Relaxed structures: P-3m1 MgAl2C2(0001) on I4/mmm Pr2O2Te(101)

8 cells of MgAl2C2(0001) on 3 of Pr2O2Te(101), with [14-50] along [1-3-1]; the film is strained by +4.9% and +1.0% in the plane and −1.1% along its normal. The learned potential PET-MAD placed the film on the substrate, for up to three pairs of terminations. DFT then relaxed up to 6 Å on each side of the interface, with the rest of the substrate held and the rest of the film rigid, and the same atoms of each slab alone.

The interface (64 Al, 64 C, 32 Mg, 30 O, 30 Pr and 15 Te atoms), relaxed in r2SCAN+rVV10:
235
Lattice="-6.1176 -6.7977 0 6.1176 -6.7977 0 0 0 56" pbc="T T F"
Pr 0 -13.185 7.264
Pr -2.039 -6.388 7.264
Pr 2.039 -6.388 7.264
O -4.078 -5.381 7.402
O 0 -5.381 7.402
O 4.078 -5.381 7.402
Te -4.078 -8.828 8.332
Te 0.001 -8.828 8.332
Te 4.079 -8.828 8.332
O 0.001 -12.475 9.375
O -2.039 -5.677 9.375
O 2.04 -5.677 9.375
Pr -2.039 -11.298 9.636
Pr 2.039 -11.298 9.636
Pr 0 -4.501 9.636
Pr -2.039 -7.415 11.014
Pr 2.039 -7.415 11.014
Pr 0 -0.618 11.014
O -4.078 -6.227 11.318
O 0 -6.227 11.318
O 4.079 -6.227 11.318
Te 0 -9.925 12.314
Te -2.039 -3.127 12.314
Te 2.039 -3.127 12.314
O -2.039 -6.832 13.286
O 2.039 -6.832 13.286
O 0 -0.034 13.286
Pr -4.078 -5.705 13.641
Pr 0 -5.705 13.641
Pr 4.078 -5.705 13.641
Pr -2.039 -8.571 14.877
Pr 2.039 -8.571 14.877
Pr 0 -1.773 14.877
O -4.078 -7.444 15.232
O 0 -7.444 15.232
O 4.078 -7.444 15.232
Te 0 -11.148 16.204
Te -2.039 -4.351 16.204
Te 2.039 -4.351 16.204
O -2.039 -8.055 17.177
O 2.039 -8.055 17.177
O 0 -1.258 17.177
Pr -4.078 -6.928 17.531
Pr 0 -6.929 17.531
Pr 4.078 -6.928 17.531
Pr -2.039 -9.794 18.768
Pr 2.039 -9.794 18.768
Pr 0 -2.996 18.768
O -4.078 -8.667 19.122
O 0 -8.667 19.122
O 4.078 -8.667 19.122
Te 0 -12.372 20.095
Te -2.039 -5.574 20.095
Te 2.039 -5.574 20.095
O -2.025 -9.295 21.059
O 2.005 -9.331 21.098
O 0.006 -2.507 21.108
Pr 4.059 -8.184 21.431
Pr -4.076 -8.126 21.399
Pr 0.004 -8.113 21.388
Pr -2.013 -11.025 22.626
Pr 1.964 -11.034 22.802
Pr 0.016 -4.198 22.797
O 2.157 -3.056 23.049
O -0.05 -9.854 23.064
O -2.136 -3.106 23.063
Te 2.145 -6.682 23.941
Te 6.031 -6.735 23.932
Te -2.057 -6.603 23.886
O 0.026 -3.379 24.923
Pr -4.156 -8.927 25.141
Pr 0.087 -8.78 25.122
Pr -2.041 -2.461 25.247
O 1.874 -10.363 25.391
O -1.961 -9.577 25.66
Al 1.558 -10.795 27.215
Al -1.801 -9.288 27.446
Al -1.63 -5.769 27.564
Al 1.492 -7.372 27.71
Al 4.514 -5.762 27.669
C 0.405 -9.11 27.849
Al -4.702 -7.334 27.8
Al 1.407 -4.13 27.772
C -2.693 -7.462 28.005
C -2.576 -4.028 28.002
C 0.427 -12.436 28.056
C 3.51 -7.473 28.079
C 0.356 -5.779 28.115
Al -1.502 -2.345 28.131
C 0.507 -2.315 28.084
C 3.399 -4.144 28.185
Mg -0.428 -10.794 29.489
Mg -0.648 -7.539 29.491
Mg -3.568 -9.156 29.618
Mg 2.349 -9.212 29.595
Mg -3.623 -5.584 29.566
Mg 2.619 -5.74 29.723
Mg -0.509 -4.268 29.738
Mg -0.443 -0.503 29.797
C 1.612 -10.826 31.187
C -1.452 -9.134 31.181
C 1.63 -7.47 31.211
C -4.528 -7.438 31.211
C 4.673 -5.767 31.227
C -1.449 -5.743 31.219
C 1.612 -4.075 31.222
C -1.426 -2.361 31.181
Al -2.467 -10.844 31.633
Al -2.505 -7.428 31.626
Al 0.578 -2.37 31.641
Al 0.577 -12.515 31.671
Al 0.547 -9.132 31.656
Al 3.625 -7.485 31.651
Al 0.577 -5.796 31.661
Al -2.49 -4.036 31.652
Al 1.616 -10.85 33.355
Al -1.443 -9.151 33.355
Al -4.502 -7.452 33.355
Al 1.616 -7.452 33.355
Al -1.443 -5.752 33.355
Al 4.674 -5.752 33.355
Al 1.616 -4.053 33.355
Al -1.443 -2.353 33.355
C 0.576 -12.55 33.805
C 0.576 -9.151 33.805
C -2.483 -7.451 33.805
C 3.635 -7.451 33.805
C 0.576 -5.752 33.805
C -2.483 -4.053 33.805
C 3.635 -4.053 33.805
C 0.576 -2.353 33.805
Mg -0.425 -10.851 35.355
Mg -3.483 -9.151 35.355
Mg 2.634 -9.151 35.355
Mg -0.424 -7.452 35.355
Mg -3.483 -5.752 35.355
Mg 2.634 -5.752 35.355
Mg -0.424 -4.053 35.355
Mg -0.425 -0.654 35.355
C 1.635 -10.85 36.904
C -1.424 -9.15 36.904
C -4.483 -7.451 36.904
C 1.635 -7.451 36.904
C -1.424 -5.752 36.904
C 4.694 -5.752 36.904
C 1.635 -4.052 36.904
C -1.424 -2.353 36.904
Al 0.595 -12.549 37.354
Al -2.464 -10.85 37.354
Al 0.595 -9.15 37.354
Al -2.464 -7.451 37.354
Al 3.654 -7.451 37.354
Al 0.595 -5.752 37.354
Al -2.464 -4.052 37.354
Al 0.595 -2.353 37.354
Al 1.616 -10.85 39.053
Al -1.443 -9.151 39.053
Al -4.502 -7.452 39.053
Al 1.616 -7.452 39.053
Al -1.443 -5.752 39.053
Al 4.674 -5.752 39.053
Al 1.616 -4.053 39.053
Al -1.443 -2.353 39.053
C 0.576 -12.55 39.502
C 0.576 -9.151 39.502
C -2.483 -7.451 39.502
C 3.635 -7.451 39.502
C 0.576 -5.752 39.502
C -2.483 -4.053 39.502
C 3.635 -4.053 39.502
C 0.576 -2.353 39.502
Mg -0.425 -10.851 41.053
Mg -3.483 -9.151 41.053
Mg 2.634 -9.151 41.053
Mg -0.424 -7.452 41.053
Mg -3.483 -5.752 41.053
Mg 2.634 -5.752 41.053
Mg -0.424 -4.053 41.053
Mg -0.425 -0.654 41.053
C 1.635 -10.85 42.602
C -1.424 -9.15 42.602
C -4.483 -7.451 42.602
C 1.635 -7.451 42.602
C -1.424 -5.752 42.602
C 4.694 -5.752 42.602
C 1.635 -4.052 42.602
C -1.424 -2.353 42.602
Al 0.595 -12.549 43.051
Al -2.464 -10.85 43.051
Al 0.595 -9.15 43.051
Al -2.464 -7.451 43.051
Al 3.654 -7.451 43.051
Al 0.595 -5.752 43.051
Al -2.464 -4.052 43.051
Al 0.595 -2.353 43.051
Al 1.641 -10.85 44.757
Al -1.418 -9.15 44.757
Al -4.476 -7.451 44.757
Al 1.641 -7.451 44.757
Al -1.418 -5.752 44.757
Al 4.7 -5.752 44.757
Al 1.641 -4.052 44.757
Al -1.418 -2.353 44.757
C 0.602 -12.549 45.206
C -2.457 -10.85 45.206
C 0.602 -9.15 45.206
C -2.457 -7.451 45.206
C 3.66 -7.451 45.206
C 0.602 -5.751 45.206
C -2.457 -4.052 45.206
C 0.602 -2.353 45.206
Mg -0.33 -10.849 46.756
Mg -3.389 -9.149 46.756
Mg 2.729 -9.149 46.756
Mg -0.33 -7.45 46.756
Mg -3.389 -5.75 46.756
Mg 2.729 -5.75 46.756
Mg -0.33 -4.051 46.756
Mg -0.33 -0.652 46.756
C 1.796 -10.851 48.352
C -1.263 -9.152 48.352
C -4.321 -7.452 48.352
C 1.796 -7.452 48.352
C -1.263 -5.753 48.352
C 4.855 -5.753 48.352
C 1.796 -4.053 48.352
C -1.263 -2.354 48.352
Al 0.761 -12.55 48.754
Al -2.298 -10.85 48.754
Al 0.761 -9.151 48.754
Al -2.298 -7.452 48.754
Al 3.819 -7.452 48.754
Al 0.761 -5.752 48.754
Al -2.298 -4.053 48.754
Al 0.761 -2.353 48.754

The strained slab of P-3m1 MgAl2C2(0001) alone (64 Al, 64 C and 32 Mg atoms), relaxed in r2SCAN+rVV10:
160
Lattice="-6.1176 -6.7977 0 6.1176 -6.7977 0 0 0 34.56" pbc="T T F"
Al 1.416 -10.882 6.737
Al -1.643 -9.182 6.737
Al -4.701 -7.483 6.737
Al 1.416 -7.483 6.737
Al -1.642 -5.784 6.737
Al 4.475 -5.784 6.737
Al 1.417 -4.084 6.737
Al -1.642 -2.385 6.737
C 0.382 -12.581 7.13
C 0.382 -9.182 7.13
C -2.676 -7.483 7.13
C 3.441 -7.483 7.13
C 0.383 -5.783 7.13
C -2.676 -4.084 7.13
C 3.441 -4.084 7.13
C 0.382 -2.385 7.13
Mg -0.546 -10.883 8.719
Mg -3.605 -9.183 8.719
Mg 2.513 -9.183 8.719
Mg -0.546 -7.484 8.719
Mg -3.604 -5.785 8.719
Mg 2.513 -5.785 8.719
Mg -0.545 -4.085 8.719
Mg -0.546 -0.686 8.719
C 1.593 -10.885 10.283
C -1.466 -9.185 10.283
C -4.525 -7.486 10.283
C 1.593 -7.486 10.283
C -1.466 -5.786 10.283
C 4.652 -5.786 10.283
C 1.593 -4.087 10.283
C -1.466 -2.387 10.283
Al 0.549 -12.584 10.729
Al 0.549 -9.185 10.729
Al -2.51 -7.486 10.729
Al 3.607 -7.485 10.729
Al 0.549 -5.786 10.729
Al -2.51 -4.087 10.729
Al 3.607 -4.087 10.729
Al 0.549 -2.387 10.729
Al 1.594 -10.885 12.434
Al -1.465 -9.185 12.434
Al -4.524 -7.486 12.434
Al 1.594 -7.486 12.434
Al -1.465 -5.787 12.434
Al 4.653 -5.787 12.434
Al 1.594 -4.087 12.434
Al -1.465 -2.388 12.434
C 0.554 -12.584 12.883
C 0.554 -9.185 12.883
C -2.505 -7.486 12.883
C 3.613 -7.486 12.883
C 0.554 -5.787 12.883
C -2.505 -4.087 12.883
C 3.613 -4.087 12.883
C 0.554 -2.388 12.883
Mg -0.446 -10.885 14.434
Mg -3.505 -9.186 14.434
Mg 2.613 -9.186 14.434
Mg -0.446 -7.486 14.434
Mg -3.505 -5.787 14.434
Mg 2.613 -5.787 14.434
Mg -0.446 -4.087 14.434
Mg -0.446 -0.689 14.434
C 1.614 -10.884 15.983
C -1.445 -9.185 15.983
C -4.504 -7.486 15.983
C 1.613 -7.486 15.983
C -1.445 -5.786 15.983
C 4.672 -5.786 15.983
C 1.613 -4.087 15.983
C -1.445 -2.387 15.983
Al 0.573 -12.584 16.433
Al 0.573 -9.185 16.433
Al -2.486 -7.486 16.433
Al 3.632 -7.486 16.433
Al 0.573 -5.786 16.433
Al -2.486 -4.087 16.433
Al 3.632 -4.087 16.433
Al 0.573 -2.387 16.433
Al 1.594 -10.885 18.132
Al -1.465 -9.185 18.132
Al -4.524 -7.486 18.132
Al 1.594 -7.486 18.132
Al -1.465 -5.787 18.132
Al 4.653 -5.787 18.132
Al 1.594 -4.087 18.132
Al -1.465 -2.388 18.132
C 0.554 -12.584 18.581
C 0.554 -9.185 18.581
C -2.505 -7.486 18.581
C 3.613 -7.486 18.581
C 0.554 -5.787 18.581
C -2.505 -4.087 18.581
C 3.613 -4.087 18.581
C 0.554 -2.388 18.581
Mg -0.446 -10.885 20.131
Mg -3.505 -9.186 20.131
Mg 2.613 -9.186 20.131
Mg -0.446 -7.486 20.131
Mg -3.505 -5.787 20.131
Mg 2.613 -5.787 20.131
Mg -0.446 -4.087 20.131
Mg -0.446 -0.689 20.131
C 1.614 -10.884 21.681
C -1.445 -9.185 21.681
C -4.504 -7.486 21.681
C 1.613 -7.486 21.681
C -1.445 -5.786 21.681
C 4.672 -5.786 21.681
C 1.613 -4.087 21.681
C -1.445 -2.387 21.681
Al 0.573 -12.584 22.13
Al 0.573 -9.185 22.13
Al -2.486 -7.486 22.13
Al 3.632 -7.486 22.13
Al 0.573 -5.786 22.13
Al -2.486 -4.087 22.13
Al 3.632 -4.087 22.13
Al 0.573 -2.387 22.13
Al 1.62 -10.884 23.835
Al -1.439 -9.185 23.835
Al -4.498 -7.486 23.835
Al 1.62 -7.486 23.835
Al -1.439 -5.786 23.835
Al 4.679 -5.786 23.835
Al 1.62 -4.087 23.835
Al -1.439 -2.387 23.835
C 0.58 -12.584 24.284
C 0.58 -9.185 24.284
C -2.479 -7.485 24.284
C 3.639 -7.485 24.284
C 0.58 -5.786 24.284
C -2.479 -4.086 24.284
C 3.639 -4.086 24.284
C 0.58 -2.387 24.284
Mg -0.351 -10.883 25.835
Mg -3.41 -9.184 25.835
Mg 2.708 -9.184 25.835
Mg -0.351 -7.484 25.835
Mg -3.41 -5.785 25.835
Mg 2.708 -5.785 25.835
Mg -0.351 -4.086 25.835
Mg -0.351 -0.687 25.835
C 1.775 -10.886 27.431
C -1.284 -9.186 27.431
C -4.343 -7.487 27.431
C 1.775 -7.487 27.431
C -1.284 -5.787 27.431
C 4.833 -5.787 27.431
C 1.775 -4.088 27.431
C -1.284 -2.389 27.431
Al 0.739 -12.584 27.833
Al -2.32 -10.885 27.833
Al 0.739 -9.185 27.833
Al -2.32 -7.486 27.833
Al 3.798 -7.486 27.833
Al 0.739 -5.787 27.833
Al -2.32 -4.087 27.833
Al 0.739 -2.388 27.833
